Relaxed surfaces of MgTaNbO6 (P-421m)

Miller indices refer to the conventional cell with roughly a = 4.7 Å, c = 9.2 Å. A slab's termination, or an adsorbate's site, needn't be the most stable one. Unless it was free, the lattice is the bulk crystal's, which may come from another functional.

A (110) slab with H added as an adsorbate (1 H, 6 Mg, 6 Nb, 36 O and 6 Ta atoms, net moment 1 μB), relaxed in RPBE with the first 36 atoms held:
55
Lattice="6.8137 0 0 0 9.2904 0 0 0 24.4833" pbc="T T F"
O 1.703 2.319 6.256
O 1.703 5.329 6.274
O 1.703 8.626 6.279
O 3.835 0.648 7.374
O 6.386 0.648 7.374
Nb 1.703 0.75 7.388
Ta 1.703 3.915 7.417
O 3.822 3.985 7.385
O 6.399 3.985 7.385
Mg 1.703 6.968 7.442
O 3.878 6.961 7.414
O 6.342 6.961 7.414
Mg 5.11 2.326 7.638
Ta 5.11 5.397 7.717
Nb 5.11 8.556 7.718
O 1.703 2.327 8.843
O 1.703 5.281 8.989
O 1.703 8.653 8.993
O 5.11 5.323 9.607
O 5.11 8.62 9.613
O 5.11 2.322 9.717
O 0.325 0.67 10.992
O 3.082 0.67 10.992
Nb 5.11 0.753 10.992
Mg 1.703 2.325 10.992
Ta 5.11 3.881 10.992
O 0.319 3.968 10.992
O 3.088 3.968 10.992
Ta 1.703 5.409 10.992
O 0.429 6.969 10.992
O 2.978 6.969 10.992
Mg 5.11 6.966 10.992
Nb 1.703 8.538 10.992
O 5.11 2.322 12.266
O 5.11 5.323 12.376
O 5.11 8.62 12.371
O 1.684 2.39 13.098
O 1.695 5.278 13.062
O 1.7 8.611 13.089
Nb 5.074 8.479 14.246
Mg 5.112 2.259 14.318
Ta 5.1 5.372 14.26
Ta 1.708 3.728 14.418
Mg 1.691 6.87 14.521
O 3.8 0.588 14.624
O 6.408 0.583 14.603
O 3.783 3.925 14.582
O 6.416 3.934 14.617
O 3.832 6.848 14.61
Nb 1.667 0.55 14.685
O 6.339 6.875 14.657
O 1.69 2.253 15.69
O 1.727 5.28 15.826
O 1.689 8.496 15.84
H 1.227 5.282 16.652

A (110) slab (6 Mg, 6 Nb, 36 O and 6 Ta atoms), relaxed in RPBE with the first 36 atoms held:
54
Lattice="6.8137 0 0 0 9.2904 0 0 0 24.4833" pbc="T T F"
O 1.703 2.319 6.256
O 1.703 5.329 6.274
O 1.703 8.626 6.279
O 3.835 0.648 7.374
O 6.386 0.648 7.374
Nb 1.703 0.75 7.388
Ta 1.703 3.915 7.417
O 3.822 3.985 7.385
O 6.399 3.985 7.385
Mg 1.703 6.968 7.442
O 3.878 6.961 7.414
O 6.342 6.961 7.414
Mg 5.11 2.326 7.638
Ta 5.11 5.397 7.717
Nb 5.11 8.556 7.718
O 1.703 2.327 8.843
O 1.703 5.281 8.989
O 1.703 8.653 8.993
O 5.11 5.323 9.607
O 5.11 8.62 9.613
O 5.11 2.322 9.717
O 0.325 0.67 10.992
O 3.082 0.67 10.992
Nb 5.11 0.753 10.992
Mg 1.703 2.325 10.992
Ta 5.11 3.881 10.992
O 0.319 3.968 10.992
O 3.088 3.968 10.992
Ta 1.703 5.409 10.992
O 0.429 6.969 10.992
O 2.978 6.969 10.992
Mg 5.11 6.966 10.992
Nb 1.703 8.538 10.992
O 5.11 2.322 12.266
O 5.11 5.323 12.376
O 5.11 8.62 12.371
O 1.702 5.281 12.994
O 1.703 8.653 12.99
O 1.701 2.327 13.14
Mg 5.11 2.327 14.346
Ta 5.118 5.398 14.266
Nb 5.092 8.557 14.265
Mg 1.697 6.97 14.541
O 6.381 0.646 14.611
O 3.831 0.653 14.608
Nb 1.688 0.753 14.596
Ta 1.71 3.916 14.566
O 3.822 3.988 14.6
O 6.399 3.985 14.598
O 3.874 6.962 14.564
O 6.338 6.961 14.573
O 1.702 2.321 15.728
O 1.7 5.33 15.708
O 1.707 8.628 15.704
